Relaxed structures: I4/mmm Ca4Sb2O(001) on P42/mnm SnO2(100)

2 cells of Ca4Sb2O(001) on 3 of SnO2(100), with [010] along [010]; the film is strained by +2.7% and +1.6% in the plane and −1.0% along its normal. The learned potential PET-MAD placed the film on the substrate, for up to three pairs of terminations. DFT then relaxed up to 6 Å on each side of the interface, with the rest of the substrate held and the rest of the film rigid, and the same atoms of each slab alone.

The interface (24 Ca, 54 O, 12 Sb and 24 Sn atoms), relaxed in r2SCAN+rVV10:
114
Lattice="0 4.7519 0 -9.6145 0 0 0 0 56" pbc="T T F"
O -6.41 1.725 7.225
O -3.206 1.725 7.225
O -0.001 1.725 7.225
Sn -8.013 2.321 8.259
Sn -4.808 2.321 8.259
Sn -1.603 2.321 8.259
O -6.41 3.425 9.118
O -3.205 3.425 9.118
O 0 3.425 9.118
O -8.013 0.973 9.776
O -4.809 0.973 9.776
O -1.604 0.973 9.776
Sn -6.411 0.005 10.661
Sn -3.206 0.005 10.661
Sn -0.001 0.005 10.661
O -8.013 3.822 11.569
O -4.809 3.822 11.569
O -1.604 3.822 11.569
O -6.41 1.451 12.12
O -3.205 1.451 12.12
O 0 1.451 12.12
Sn -8.012 2.376 13.033
Sn -4.807 2.376 13.033
Sn -1.602 2.376 13.033
O -6.41 3.3 13.957
O -3.205 3.3 13.957
O 0 3.3 13.957
O -8.012 0.923 14.485
O -4.807 0.923 14.485
O -1.602 0.923 14.485
Sn -6.41 0 15.409
Sn -3.205 0 15.409
Sn 0 0 15.409
O -8.012 3.828 16.333
O -4.807 3.828 16.333
O -1.602 3.828 16.333
O -6.41 1.452 16.861
O -3.205 1.452 16.861
O 0 1.452 16.861
Sn -8.012 2.376 17.785
Sn -4.807 2.376 17.785
Sn -1.602 2.376 17.785
O -6.41 3.3 18.709
O -3.205 3.3 18.709
O 0 3.3 18.709
O -8.012 0.923 19.237
O -4.807 0.923 19.237
O -1.602 0.923 19.237
Sn -6.41 0 20.161
Sn -3.205 0 20.161
Sn 0 0 20.161
O -7.998 3.8 21.025
O -1.616 3.8 21.025
O -4.807 3.811 21.085
O -6.37 1.433 21.66
O -3.244 1.433 21.66
O 0 1.372 21.663
Sn -7.971 2.379 22.484
Sn -1.643 2.379 22.484
Sn -4.807 2.425 22.644
O 0 3.364 23.186
O -6.442 3.406 23.445
O -3.171 3.406 23.444
O -8.005 1.085 24.078
O -1.609 1.085 24.078
O -4.807 1.046 24.202
Sn 0.001 4.72 24.601
Sn -6.456 4.731 25.063
Sn -3.157 4.731 25.062
O -8.211 3.787 25.701
O -1.402 3.786 25.701
O -4.806 3.725 25.761
Ca -9.613 3.205 27.372
Ca -4.804 3.194 27.828
Sb -7.1 0.929 27.979
Sb -2.509 0.928 27.979
Ca -9.611 0.886 30.144
Ca -7.23 3.281 30.222
Ca -2.378 3.28 30.223
Ca -4.804 0.892 30.296
O -9.611 3.261 30.292
O -4.804 3.275 30.354
Sb -7.207 0.895 32.4
Sb -2.4 0.895 32.4
Ca -9.612 3.271 32.808
Ca -4.804 3.271 32.808
Ca -7.208 0.895 35.574
Ca -2.401 0.895 35.574
Sb -9.611 3.271 35.981
Sb -4.804 3.271 35.981
Ca -9.612 0.894 38.216
O -7.208 0.895 38.215
Ca -4.804 0.894 38.216
O -2.4 0.895 38.215
Ca -7.207 3.271 38.214
Ca -2.4 3.271 38.214
Sb -9.611 3.271 40.449
Sb -4.804 3.271 40.449
Ca -7.208 0.895 40.857
Ca -2.401 0.895 40.857
Ca -9.611 3.271 43.622
Ca -4.804 3.271 43.622
Sb -7.207 0.894 44.03
Sb -2.4 0.894 44.03
Ca -9.612 0.894 46.254
Ca -4.805 0.894 46.254
O -9.612 3.269 46.311
Ca -7.208 3.269 46.258
O -4.805 3.269 46.311
Ca -2.401 3.269 46.258
Sb -7.21 0.895 48.501
Sb -2.403 0.895 48.501
Ca -9.611 3.271 48.732
Ca -4.804 3.271 48.732

The strained slab of I4/mmm Ca4Sb2O(001) alone (24 Ca, 6 O and 12 Sb atoms), relaxed in r2SCAN+rVV10:
42
Lattice="0 4.7519 0 -9.6145 0 0 0 0 34.56" pbc="T T F"
Ca -9.61 3.301 6.755
Ca -4.8 3.3 6.755
Sb -7.207 0.927 6.989
Sb -2.4 0.923 6.989
Ca -9.606 0.926 9.242
Ca -4.801 0.922 9.241
O -9.607 3.299 9.18
Ca -7.204 3.298 9.235
O -4.8 3.3 9.183
Ca -2.397 3.3 9.236
Sb -7.203 0.925 11.473
Sb -2.396 0.925 11.473
Ca -9.607 3.302 11.881
Ca -4.8 3.302 11.881
Ca -7.203 0.926 14.647
Ca -2.396 0.926 14.647
Sb -9.607 3.301 15.054
Sb -4.799 3.301 15.054
Ca -9.607 0.924 17.289
O -7.203 0.925 17.288
Ca -4.8 0.924 17.289
O -2.396 0.925 17.288
Ca -7.202 3.302 17.287
Ca -2.395 3.302 17.287
Sb -9.607 3.301 19.522
Sb -4.8 3.301 19.522
Ca -7.204 0.926 19.93
Ca -2.397 0.926 19.93
Ca -9.607 3.302 22.695
Ca -4.8 3.302 22.695
Sb -7.203 0.925 23.103
Sb -2.396 0.925 23.103
Ca -9.607 0.924 25.327
Ca -4.8 0.924 25.327
Ca -7.204 3.3 25.331
Ca -2.397 3.3 25.331
O -9.607 3.3 25.384
O -4.8 3.3 25.384
Sb -7.206 0.925 27.574
Sb -2.399 0.925 27.574
Ca -9.607 3.301 27.805
Ca -4.8 3.301 27.805
